Relaxed structures: Fm-3m Li2O(111) on P-3m1 Pr2O3(0001)

4 cells of Li2O(111) on 3 of Pr2O3(0001), with [1-10] along [1-100]; the film is strained by +4.2% and +4.2% in the plane and −1.8% along its normal. The learned potential PET-MAD placed the film on the substrate, for up to three pairs of terminations. DFT then relaxed up to 6 Å on each side of the interface, with the rest of the substrate held and the rest of the film rigid, and the same atoms of each slab alone.

The interface (56 Li, 55 O and 18 Pr atoms), relaxed in r2SCAN+rVV10:
129
Lattice="0 6.7234 0 -5.8227 -3.3617 0 0 0 50.4" pbc="T T F"
O -3.883 2.239 7.609
O -0.001 2.239 7.609
O -1.942 5.6 7.609
Pr -1.943 1.116 8.266
Pr -3.884 4.478 8.266
Pr -0.002 4.478 8.266
O -5.82 -3.355 9.819
O -3.879 0.006 9.819
O -1.938 3.368 9.819
Pr -1.943 -1.122 11.333
Pr -3.884 2.24 11.333
Pr -0.002 2.24 11.333
O -3.88 -2.24 12.016
O -5.821 1.122 12.016
O -1.939 1.121 12.016
O -1.941 -1.121 13.808
O -3.882 2.241 13.808
O 0 2.241 13.808
Pr -3.882 -2.241 14.457
Pr -1.941 1.121 14.457
Pr 0 4.482 14.457
O -3.882 0 15.944
O 0 0 15.944
O -1.941 3.362 15.944
Pr -1.941 -1.121 17.431
Pr -3.882 2.241 17.431
Pr 0 2.241 17.431
O -3.882 -2.241 18.08
O -1.941 1.121 18.08
O 0 4.482 18.08
O -5.812 -1.133 19.849
O -1.932 -1.105 19.844
O -3.901 2.239 19.848
Pr -1.953 1.146 20.501
Pr -3.85 4.481 20.5
Pr -0.019 4.46 20.502
O -1.949 3.357 21.907
O -3.875 0 22.007
O 0 0.006 22.061
Pr -5.781 -1.167 23.503
Pr -1.918 -1.057 23.537
Pr -3.936 2.243 23.497
O -1.969 1.211 24.112
O -0.045 4.418 24.102
O -3.799 4.473 24.114
Li -2.501 1.486 25.987
Li -0.059 3.79 25.979
Li -3.27 4.809 26.012
Li -0.026 0 26.34
O -1.999 -0.228 26.624
O -5.028 -1.577 26.656
O -4.74 1.752 26.685
O -1.962 3.348 26.757
Li -3.921 0.002 27.236
Li -0.862 1.983 27.417
Li -3.727 3.116 27.392
Li -1.25 4.986 27.392
Li -4.811 -1.716 28.603
Li -1.972 0.04 28.584
Li -4.92 1.649 28.616
Li -1.975 3.364 28.765
O -3.902 -0.007 29.273
O -0.993 1.682 29.295
O -3.897 3.352 29.298
O -1.003 5.035 29.298
Li -2.931 -1.646 29.941
Li -5.815 -0.025 29.936
Li -0.028 -0.002 29.927
Li -2.959 1.653 29.937
Li -3.904 -0.005 31.231
Li -0.993 1.676 31.231
Li -3.904 3.357 31.231
Li -0.993 5.037 31.231
O -2.934 -1.686 31.878
O -0.023 -0.005 31.878
O -2.934 1.676 31.878
O -0.023 3.357 31.878
Li -4.875 -1.686 32.526
Li -1.963 -0.005 32.526
Li -4.875 1.676 32.526
Li -1.963 3.357 32.526
Li -2.934 -1.686 33.82
Li -0.023 -0.005 33.82
Li -2.934 1.676 33.82
Li -0.023 3.357 33.82
O -4.875 -1.686 34.467
O -1.963 -0.005 34.467
O -4.875 1.676 34.467
O -1.963 3.357 34.467
Li -3.904 -0.005 35.115
Li -0.993 1.676 35.115
Li -3.904 3.357 35.115
Li -0.993 5.037 35.115
Li -4.875 -1.686 36.409
Li -1.963 -0.005 36.409
Li -4.875 1.676 36.409
Li -1.963 3.357 36.409
O -3.904 -0.005 37.056
O -0.993 1.676 37.056
O -3.904 3.357 37.056
O -0.993 5.037 37.056
Li -2.934 -1.686 37.704
Li -0.023 -0.005 37.704
Li -2.934 1.676 37.704
Li -0.023 3.357 37.704
Li -3.904 -0.007 38.987
Li -0.992 1.673 38.987
Li -3.904 3.354 38.987
Li -0.992 5.035 38.987
O -2.929 -1.686 39.626
O -0.018 -0.005 39.626
O -2.929 1.676 39.626
O -0.018 3.356 39.626
Li -4.875 -1.69 40.266
Li -1.964 -0.009 40.266
Li -4.875 1.672 40.266
Li -1.964 3.353 40.266
Li -2.931 -1.687 41.554
Li -0.02 -0.006 41.554
Li -2.931 1.675 41.554
Li -0.02 3.356 41.554
O -4.875 -1.69 42.199
O -1.964 -0.01 42.199
O -4.875 1.671 42.199
O -1.964 3.352 42.199
Li -3.905 -0.01 42.797
Li -0.993 1.671 42.797
Li -3.905 3.352 42.797
Li -0.993 5.033 42.797

The strained slab of Fm-3m Li2O(111) alone (56 Li and 28 O atoms), relaxed in r2SCAN+rVV10:
84
Lattice="0 6.7234 0 -5.8227 -3.3617 0 0 0 30.24" pbc="T T F"
Li -2.933 -1.683 6.77
Li -0.022 -0.002 6.77
Li -2.933 1.679 6.77
Li -0.022 3.36 6.77
O -4.874 -1.683 7.362
O -1.962 -0.002 7.362
O -4.874 1.678 7.362
O -1.962 3.359 7.362
Li -3.904 -0.002 8.013
Li -0.992 1.679 8.013
Li -3.904 3.359 8.013
Li -0.992 5.04 8.013
Li -4.874 -1.683 9.308
Li -1.963 -0.002 9.308
Li -4.874 1.678 9.308
Li -1.963 3.359 9.308
O -3.904 -0.002 9.95
O -0.992 1.678 9.95
O -3.904 3.359 9.95
O -0.992 5.04 9.95
Li -2.933 -1.683 10.593
Li -0.022 -0.002 10.593
Li -2.933 1.679 10.593
Li -0.022 3.359 10.593
Li -3.904 -0.002 11.883
Li -0.992 1.678 11.883
Li -3.904 3.359 11.883
Li -0.992 5.04 11.883
O -2.933 -1.683 12.531
O -0.022 -0.002 12.531
O -2.933 1.679 12.531
O -0.022 3.359 12.531
Li -4.874 -1.683 13.178
Li -1.963 -0.002 13.178
Li -4.874 1.679 13.178
Li -1.963 3.359 13.178
Li -2.933 -1.683 14.473
Li -0.022 -0.002 14.473
Li -2.933 1.679 14.473
Li -0.022 3.359 14.473
O -4.874 -1.683 15.12
O -1.963 -0.002 15.12
O -4.874 1.679 15.12
O -1.963 3.359 15.12
Li -3.904 -0.002 15.767
Li -0.992 1.678 15.767
Li -3.904 3.359 15.767
Li -0.992 5.04 15.767
Li -4.874 -1.683 17.062
Li -1.963 -0.002 17.062
Li -4.874 1.679 17.062
Li -1.963 3.359 17.062
O -3.904 -0.002 17.709
O -0.992 1.678 17.709
O -3.904 3.359 17.709
O -0.992 5.04 17.709
Li -2.933 -1.683 18.356
Li -0.022 -0.002 18.356
Li -2.933 1.679 18.356
Li -0.022 3.359 18.356
Li -3.903 -0.005 19.64
Li -0.992 1.676 19.64
Li -3.903 3.357 19.64
Li -0.992 5.038 19.64
O -2.929 -1.683 20.278
O -0.017 -0.003 20.278
O -2.929 1.678 20.278
O -0.017 3.359 20.278
Li -4.875 -1.687 20.918
Li -1.963 -0.006 20.918
Li -4.875 1.674 20.918
Li -1.963 3.355 20.918
Li -2.93 -1.684 22.206
Li -0.019 -0.003 22.206
Li -2.93 1.678 22.206
Li -0.019 3.359 22.206
O -4.875 -1.688 22.852
O -1.963 -0.007 22.852
O -4.875 1.674 22.852
O -1.963 3.355 22.852
Li -3.904 -0.007 23.449
Li -0.993 1.674 23.449
Li -3.904 3.355 23.449
Li -0.993 5.035 23.449
